Relaxed surfaces of Tc3GaAl2Si3 (Pmmn)

Miller indices refer to the conventional cell with roughly a = 3.1 Å, b = 9.4 Å, c = 8.0 Å. A slab's termination, or an adsorbate's site, needn't be the most stable one. Unless it was free, the lattice is the bulk crystal's, which may come from another functional.

A (001) slab (8 Al, 4 Ga, 12 Si and 12 Tc atoms), relaxed in r2SCAN:
36
Lattice="3.1537 0 0 0 9.4613 0 0 0 29.184" pbc="T T F"
Ga 0.788 7.096 7.18
Al 0.788 0.786 7.307
Al 0.788 3.944 7.307
Tc 2.365 2.365 8.708
Tc 2.365 5.514 8.723
Tc 2.365 8.678 8.723
Si 0.788 0.78 9.886
Si 0.788 3.951 9.886
Si 0.788 7.096 9.867
Si 2.365 2.365 11.234
Si 2.365 5.513 11.233
Si 2.365 8.679 11.233
Tc 0.788 0.785 12.41
Tc 0.788 3.946 12.41
Tc 0.788 7.096 12.401
Ga 2.365 2.365 13.884
Al 2.365 5.522 13.853
Al 2.365 8.67 13.853
Al 0.788 0.792 15.331
Al 0.788 3.939 15.331
Ga 0.788 7.096 15.3
Tc 2.365 2.365 16.783
Tc 2.365 5.515 16.774
Tc 2.365 8.677 16.774
Si 0.788 7.096 17.95
Si 0.788 0.782 17.951
Si 0.788 3.948 17.951
Si 2.365 2.365 19.317
Si 2.365 5.51 19.298
Si 2.365 8.682 19.298
Tc 0.788 0.784 20.461
Tc 0.788 3.947 20.461
Tc 0.788 7.096 20.476
Al 2.365 5.517 21.877
Al 2.365 8.675 21.877
Ga 2.365 2.365 22.004

A (130) slab (20 Al, 10 Ga, 30 Si and 30 Tc atoms), relaxed in r2SCAN:
90
Lattice="8.0799 0 0 0 13.3801 0 0 0 23.3695" pbc="T T F"
Ga 3.351 3.349 7.075
Ga 4.729 10.039 7.075
Al 4.753 1.129 7.2
Al 4.758 5.551 7.194
Al 3.327 7.819 7.2
Al 3.322 12.241 7.194
Tc 1.853 1.121 7.303
Si 7.404 1.095 7.27
Si 0.69 3.343 7.296
Tc 6.263 3.338 7.291
Tc 1.857 5.573 7.299
Si 7.397 5.593 7.269
Si 0.676 7.785 7.27
Tc 6.227 7.811 7.303
Tc 1.817 10.028 7.291
Si 7.39 10.033 7.296
Si 0.682 12.283 7.269
Tc 6.223 12.263 7.299
Ga 3.332 1.118 9.444
Al 4.775 3.343 9.411
Si 0.687 5.57 9.449
Ga 4.748 7.808 9.444
Al 3.305 10.033 9.411
Si 7.392 12.26 9.449
Si 0.692 1.117 9.458
Tc 6.23 1.113 9.474
Tc 1.863 3.35 9.479
Si 7.394 3.348 9.46
Al 3.293 5.577 9.453
Tc 6.227 5.571 9.468
Tc 1.849 7.803 9.474
Si 7.388 7.807 9.458
Si 0.686 10.038 9.46
Tc 6.217 10.04 9.479
Tc 1.853 12.262 9.468
Al 4.787 12.267 9.453
Tc 1.869 1.117 11.691
Al 4.761 1.11 11.686
Si 7.398 1.12 11.694
Si 0.682 3.34 11.676
Tc 6.211 3.343 11.678
Al 3.319 3.35 11.683
Tc 1.86 5.575 11.685
Ga 4.738 5.575 11.685
Si 7.399 5.575 11.685
Si 0.682 7.811 11.694
Al 3.319 7.8 11.686
Tc 6.211 7.807 11.691
Tc 1.869 10.033 11.678
Al 4.761 10.04 11.683
Si 7.398 10.03 11.676
Si 0.681 12.265 11.685
Ga 3.342 12.265 11.685
Tc 6.22 12.265 11.685
Si 0.686 1.112 13.91
Tc 6.217 1.11 13.89
Tc 1.849 3.347 13.895
Ga 4.748 3.342 13.925
Si 7.388 3.343 13.911
Si 0.687 5.581 13.92
Al 3.293 5.573 13.916
Tc 6.227 5.579 13.901
Tc 1.863 7.8 13.89
Si 7.394 7.802 13.91
Si 0.692 10.033 13.911
Ga 3.332 10.032 13.925
Tc 6.23 10.037 13.895
Tc 1.853 12.269 13.901
Al 4.787 12.263 13.916
Si 7.392 12.271 13.92
Al 3.305 1.117 13.958
Al 4.775 7.807 13.958
Tc 1.817 1.122 16.078
Si 7.39 1.117 16.074
Tc 6.227 3.339 16.067
Si 0.676 3.365 16.1
Tc 1.857 5.577 16.07
Si 7.397 5.557 16.101
Si 0.69 7.807 16.074
Tc 6.263 7.812 16.078
Tc 1.853 10.029 16.067
Si 7.404 10.055 16.1
Si 0.682 12.247 16.101
Tc 6.223 12.267 16.07
Al 3.327 3.331 16.17
Al 4.758 5.599 16.175
Al 4.753 10.021 16.17
Al 3.322 12.289 16.175
Ga 4.729 1.111 16.295
Ga 3.351 7.801 16.295

A (013) slab (16 Al, 8 Ga, 24 Si and 24 Tc atoms), relaxed in r2SCAN with the first 44 atoms held:
72
Lattice="3.1537 0 0 0 29.5116 0 0 0 29.0241" pbc="T T F"
Si 2.365 2.462 11.487
Ga 0.788 17.225 11.509
Si 0.788 27.049 11.465
Tc 2.365 22.179 11.635
Tc 0.788 4.304 12.182
Al 2.365 9.243 12.279
Si 0.788 24.022 12.326
Si 2.365 28.947 12.349
Al 0.788 14.196 12.401
Tc 2.365 19.149 12.494
Tc 0.788 1.263 13.048
Al 2.365 6.216 13.141
Si 0.788 20.976 13.193
Si 2.365 25.901 13.216
Al 0.788 11.169 13.263
Tc 2.365 16.108 13.36
Tc 0.788 27.744 13.907
Ga 2.365 3.187 14.033
Ga 0.788 8.125 14.099
Si 0.788 17.949 14.055
Si 2.365 22.874 14.077
Tc 2.365 13.079 14.225
Tc 0.788 24.716 14.772
Al 2.365 0.143 14.87
Si 0.788 14.922 14.917
Si 2.365 19.847 14.939
Al 0.788 5.096 14.991
Tc 2.365 10.049 15.085
Tc 0.788 21.675 15.638
Al 2.365 26.628 15.732
Si 0.788 11.876 15.784
Si 2.365 16.801 15.806
Al 0.788 2.069 15.853
Tc 2.365 7.008 15.951
Tc 0.788 18.645 16.498
Si 0.788 8.85 16.646
Ga 2.365 23.599 16.623
Si 2.365 13.774 16.668
Ga 0.788 28.537 16.69
Tc 2.365 3.979 16.816
Tc 0.788 15.616 17.363
Si 0.788 5.823 17.507
Si 2.365 10.748 17.529
Al 2.365 20.555 17.46
Al 0.788 2.959 7.312
Al 0.788 29.413 8.152
Tc 2.365 4.787 8.285
Ga 0.788 26.332 8.919
Si 0.788 6.554 8.996
Tc 2.365 1.744 9.08
Si 0.788 3.648 9.786
Al 0.788 23.305 9.855
Tc 2.365 28.236 9.925
Si 0.788 0.575 10.632
Si 2.365 5.569 10.653
Al 0.788 20.279 10.716
Tc 2.365 25.198 10.778
Tc 0.788 7.32 11.386
Tc 2.365 0.946 17.585
Tc 0.788 12.577 18.221
Si 0.788 2.691 18.339
Al 2.365 17.515 18.275
Si 2.365 7.688 18.368
Tc 0.788 9.553 19.087
Si 2.365 4.626 19.202
Ga 2.365 14.498 19.232
Tc 0.788 6.52 19.91
Si 2.365 1.713 19.995
Al 2.365 11.426 19.999
Tc 0.788 3.487 20.699
Al 2.365 8.388 20.842
Ga 2.365 5.289 21.729

A (012) slab (12 Al, 6 Ga, 18 Si and 18 Tc atoms), relaxed in r2SCAN:
54
Lattice="3.1537 0 0 0 20.5755 0 0 0 27.3255" pbc="T T F"
Al 0.788 2.307 7.351
Tc 2.365 4.253 8.072
Si 0.788 6.102 8.45
Al 0.788 20.019 8.6
Si 2.365 8.349 9.024
Tc 2.365 1.395 9.288
Tc 0.788 10.153 9.598
Si 0.788 3.322 9.728
Ga 0.788 17.121 9.744
Ga 2.365 12.175 9.907
Si 2.365 5.301 10.31
Tc 2.365 19.121 10.504
Tc 0.788 7.214 10.684
Al 0.788 14.23 10.836
Si 0.788 0.437 10.988
Al 2.365 9.282 11.405
Si 2.365 2.412 11.597
Tc 2.365 16.259 11.669
Tc 0.788 4.331 12.025
Al 0.788 11.355 12.007
Si 0.788 18.142 12.187
Al 2.365 6.377 12.671
Tc 2.365 13.367 12.815
Si 2.365 20.118 12.85
Tc 0.788 1.429 13.302
Ga 0.788 8.395 13.319
Si 0.788 15.253 13.304
Ga 2.365 3.479 14.006
Tc 2.365 10.445 14.024
Si 2.365 17.197 14.022
Si 0.788 12.332 14.475
Tc 0.788 19.083 14.51
Al 0.788 5.497 14.654
Si 2.365 14.308 15.139
Al 2.365 0.519 15.318
Tc 2.365 7.543 15.301
Si 0.788 9.462 15.729
Tc 0.788 16.191 15.656
Al 0.788 2.593 15.921
Si 2.365 11.437 16.337
Al 2.365 18.22 16.49
Tc 2.365 4.66 16.641
Tc 0.788 13.328 16.821
Si 0.788 6.573 17.016
Ga 0.788 20.275 17.419
Si 2.365 8.552 17.598
Ga 2.365 15.328 17.581
Tc 2.365 1.722 17.727
Tc 0.788 10.479 18.038
Si 0.788 3.525 18.302
Al 2.365 12.431 18.725
Si 2.365 5.772 18.875
Tc 0.788 7.622 19.253
Al 2.365 9.567 19.975
